Relaxed structures: Ba2Ga3Si

One point defect at a time was put into Ba2Ga3Si: Ga vacancy (site 1 of 3); Ba interstitial. The perfect cell has 24 atoms. Its lattice was held, and the atoms relaxed.

Ba2Ga3Si (P-6m2), relaxed in r2SCAN:
{"group": "P-6m2", "cell": {"a": 4.329, "c": 10.291}, "sites": [["Ba", "2i", "2/3", "1/3", 0.2509], ["Ga", "1a", 0, 0, 0], ["Ga", "1b", 0, 0, 0.5], ["Ga", "1c", "1/3", "2/3", 0], ["Si", "1d", "1/3", "2/3", 0.5]]}

Ba2Ga3Si (P-6m2), relaxed in PBEsol:
{"group": "P-6m2", "cell": {"a": 4.3, "c": 10.065}, "sites": [["Ba", "2i", "2/3", "1/3", 0.2514], ["Ga", "1a", 0, 0, 0], ["Ga", "1b", 0, 0, 0.5], ["Ga", "1c", "1/3", "2/3", 0], ["Si", "1d", "1/3", "2/3", 0.5]]}

A neutral Ga vacancy (site 1 of 3) in Ba2Ga3Si (P-6m2), 24-atom cell, relaxed in r2SCAN:
{"group": "P-6m2", "cell": {"a": 8.658, "c": 10.291}, "sites": [["Ba", "2g", 0, 0, 0.2584], ["Ba", "6n", 0.5022, 0.0044, 0.2439], ["Ga", "1c", "1/3", "2/3", 0], ["Ga", "1f", "2/3", "1/3", 0.5], ["Ga", "3j", 0.1685, 0.337, 0], ["Ga", "3j", 0.3144, 0.1572, 0], ["Ga", "3k", 0.1681, 0.3362, 0.5], ["Si", "1d", "1/3", "2/3", 0.5], ["Si", "3k", 0.3347, 0.1674, 0.5]]}

A neutral Ga vacancy (site 1 of 3) in Ba2Ga3Si (P-6m2), 24-atom cell, relaxed in PBEsol:
{"group": "P-6m2", "cell": {"a": 8.601, "c": 10.065}, "sites": [["Ba", "2h", "1/3", "2/3", 0.2586], ["Ba", "6n", 0.3294, 0.1647, 0.2452], ["Ga", "1b", 0, 0, 0.5], ["Ga", "1e", "2/3", "1/3", 0], ["Ga", "3j", 0.1734, 0.3467, 0], ["Ga", "3j", 0.5016, 0.0032, 0], ["Ga", "3k", 0.5014, 0.0028, 0.5], ["Si", "1f", "2/3", "1/3", 0.5], ["Si", "3k", 0.1659, 0.3319, 0.5]]}

A neutral Ba interstitial in Ba2Ga3Si (P-6m2), 24-atom cell, relaxed in r2SCAN:
{"group": "P3m1", "cell": {"a": 8.658, "c": 10.291}, "sites": [["Ba", "1a", 0, 0, 0.7624], ["Ba", "1c", "2/3", "1/3", 0.257], ["Ba", "1c", "2/3", "1/3", 0.7465], ["Ba", "3d", 0.1717, 0.3434, 0.2489], ["Ba", "3d", 0.1998, 0.3996, 0.7407], ["Ga", "1a", 0, 0, 0.0581], ["Ga", "1b", "1/3", "2/3", 0.0042], ["Ga", "1b", "1/3", "2/3", 0.4843], ["Ga", "3d", 0.3234, 0.1617, 0.5245], ["Ga", "3d", 0.3309, 0.1655, 0.993], ["Ga", "3d", 0.5022, 0.0044, 0.0039], ["Si", "1a", 0, 0, 0.4481], ["Si", "3d", 0.5014, 0.0027, 0.4855]]}

A neutral Ba interstitial in Ba2Ga3Si (P-6m2), 24-atom cell, relaxed in PBEsol:
{"group": "P3m1", "cell": {"a": 8.601, "c": 10.065}, "sites": [["Ba", "1a", 0, 0, 0.7626], ["Ba", "1c", "2/3", "1/3", 0.2578], ["Ba", "1c", "2/3", "1/3", 0.7454], ["Ba", "3d", 0.1724, 0.3448, 0.2496], ["Ba", "3d", 0.1999, 0.3998, 0.7407], ["Ga", "1a", 0, 0, 0.0632], ["Ga", "1b", "1/3", "2/3", 0.0057], ["Ga", "1b", "1/3", "2/3", 0.4844], ["Ga", "3d", 0.323, 0.1615, 0.5247], ["Ga", "3d", 0.3294, 0.1647, 0.9901], ["Ga", "3d", 0.5026, 0.0053, 0.0055], ["Si", "1a", 0, 0, 0.4452], ["Si", "3d", 0.5019, 0.0037, 0.4848]]}
